Relaxed structures: Re(0001) on Sc2Si2O7(111) (thortveitite structure)

The metal film is strained to fit the substrate, and the learned potential PET-MAD placed it. DFT then relaxed the substrate's upper half and the film's two nearest planes, with the rest of the film rigid.

The interface (21 O, 24 Re, 6 Sc and 6 Si atoms), relaxed in r2SCAN+rVV10:
57
Lattice="5.3419 0 0 -0.7554 7.5202 0 0 0 27.7596" pbc="T T F"
O 1.073 7.024 5.5
O 0.231 3.63 5.749
Sc 1.671 4.913 6.073
O 4.245 1.321 6.229
Si 2.969 0.265 6.412
O 3.025 3.629 6.473
Si 4.458 2.968 6.692
O 3.117 6.455 6.745
Sc -0.407 7.149 7.118
O 1.961 0.955 7.489
O 0.691 5.547 7.778
O 4.944 2.961 8.274
O 5.195 0.275 9.023
Sc 1.249 1.953 9.075
O 2.205 3.898 9.331
Si 1.313 5.262 9.255
O 2.259 6.495 9.672
Si 3.994 0.18 10.079
O 3.079 1.533 10.173
Sc 3.999 3.48 10.232
O 0.048 5.1 10.269
O 0.309 2.315 10.99
O 3.882 7.307 11.492
O 3.474 4.382 12.069
Sc -0.21 5.739 12.263
Si 0.579 2.325 12.607
O 0.918 3.915 12.92
Sc 3.51 0.347 13.116
O 1.778 1.451 13.231
O 1.728 6.122 13.167
Si 2.435 4.593 13.375
O 4.59 1.982 13.46
O 4.37 6.68 13.767
Re 1.744 1.551 15.593
Re 4.424 1.677 15.64
Re 3.175 4.081 15.657
Re 1.962 6.484 15.721
Re 4.666 6.58 15.676
Re 0.506 4.052 15.762
Re 0.348 0.647 17.765
Re 3.015 0.654 17.753
Re 1.887 3.125 17.758
Re 4.543 3.13 17.836
Re 0.726 5.647 17.84
Re 3.404 5.646 17.792
Re 1.651 1.564 20.022
Re 4.322 1.564 20.022
Re 0.509 4.07 20.022
Re 3.18 4.07 20.022
Re -0.633 6.577 20.022
Re 2.038 6.577 20.022
Re 0.251 0.728 22.247
Re 2.922 0.728 22.247
Re 1.78 3.235 22.247
Re 4.451 3.235 22.247
Re 0.638 5.741 22.247
Re 3.309 5.741 22.247

The substrate's slab alone (21 O, 6 Sc and 6 Si atoms), relaxed in r2SCAN+rVV10:
33
Lattice="5.3419 0 0 -0.7554 7.5202 0 0 0 27.7596" pbc="T T F"
O 1.073 7.024 5.5
O 0.231 3.63 5.749
Sc 1.671 4.913 6.073
O 4.245 1.321 6.229
Si 2.969 0.265 6.412
O 3.025 3.629 6.473
Si 4.458 2.968 6.692
O 3.117 6.455 6.745
Sc -0.407 7.149 7.118
O 1.961 0.955 7.489
O 0.691 5.547 7.778
O 4.944 2.961 8.274
O 5.195 0.275 9.023
Sc 1.249 1.953 9.075
O 2.205 3.898 9.331
Si 1.313 5.262 9.255
O 2.259 6.495 9.672
Si 3.98 0.184 10.085
O 3.095 1.542 10.062
Sc 4.014 3.433 10.152
O 0.032 5.116 10.267
O 0.342 2.436 11.014
O 3.847 7.371 11.551
O 3.318 4.404 11.804
Sc -0.429 5.734 12.2
O 1.402 6.424 12.533
Si 0.785 2.408 12.613
O 2.19 1.707 12.864
Si 2.306 5.095 12.872
O 1.022 4.048 13.071
Sc 3.576 0.458 13.237
O 4.983 1.78 13.544
O 3.436 5.863 13.798

The substrate's slab alone (21 O, 6 Sc and 6 Si atoms), relaxed in r2SCAN+rVV10:
33
Lattice="5.3419 0 0 -0.7554 7.5202 0 0 0 27.7596" pbc="T T F"
O 1.073 7.024 5.5
O 0.231 3.63 5.749
Sc 1.671 4.913 6.073
O 4.245 1.321 6.229
Si 2.969 0.265 6.412
O 3.025 3.629 6.473
Si 4.458 2.968 6.692
O 3.117 6.455 6.745
Sc -0.407 7.149 7.118
O 1.961 0.955 7.489
O 0.691 5.547 7.778
O 4.944 2.961 8.274
O 5.195 0.275 9.023
Sc 1.249 1.953 9.075
O 2.205 3.898 9.331
Si 1.313 5.262 9.255
O 2.259 6.495 9.672
Si 3.98 0.183 10.085
O 3.094 1.541 10.067
Sc 4.014 3.432 10.147
O 0.026 5.114 10.261
O 0.342 2.437 11.008
O 3.847 7.367 11.549
O 3.319 4.392 11.81
Sc -0.432 5.73 12.193
O 1.403 6.417 12.511
Si 0.763 2.411 12.615
O 2.149 1.682 12.892
Si 2.302 5.09 12.872
O 1.016 4.05 13.07
Sc 3.562 0.452 13.236
O 4.933 1.812 13.53
O 3.424 5.862 13.799

The strained film alone (24 Re atoms), relaxed in r2SCAN+rVV10:
24
Lattice="5.3419 0 0 -0.7554 7.5202 0 0 0 27.7596" pbc="T T F"
Re -0.207 2.12 15.998
Re 2.464 2.12 15.998
Re 1.322 4.627 15.998
Re 3.993 4.627 15.998
Re 0.18 7.133 15.998
Re 2.851 7.133 15.998
Re 1.112 1.222 18.078
Re 3.783 1.222 18.078
Re -0.03 3.729 18.078
Re 2.641 3.729 18.078
Re 1.499 6.236 18.078
Re 4.17 6.236 18.078
Re 2.432 2.144 20.325
Re 5.103 2.144 20.325
Re 1.29 4.65 20.325
Re 3.961 4.65 20.325
Re 0.147 7.157 20.325
Re 2.818 7.157 20.325
Re 1.032 1.308 22.55
Re 3.703 1.308 22.55
Re -0.11 3.815 22.55
Re 2.561 3.815 22.55
Re 1.418 6.322 22.55
Re 4.089 6.322 22.55
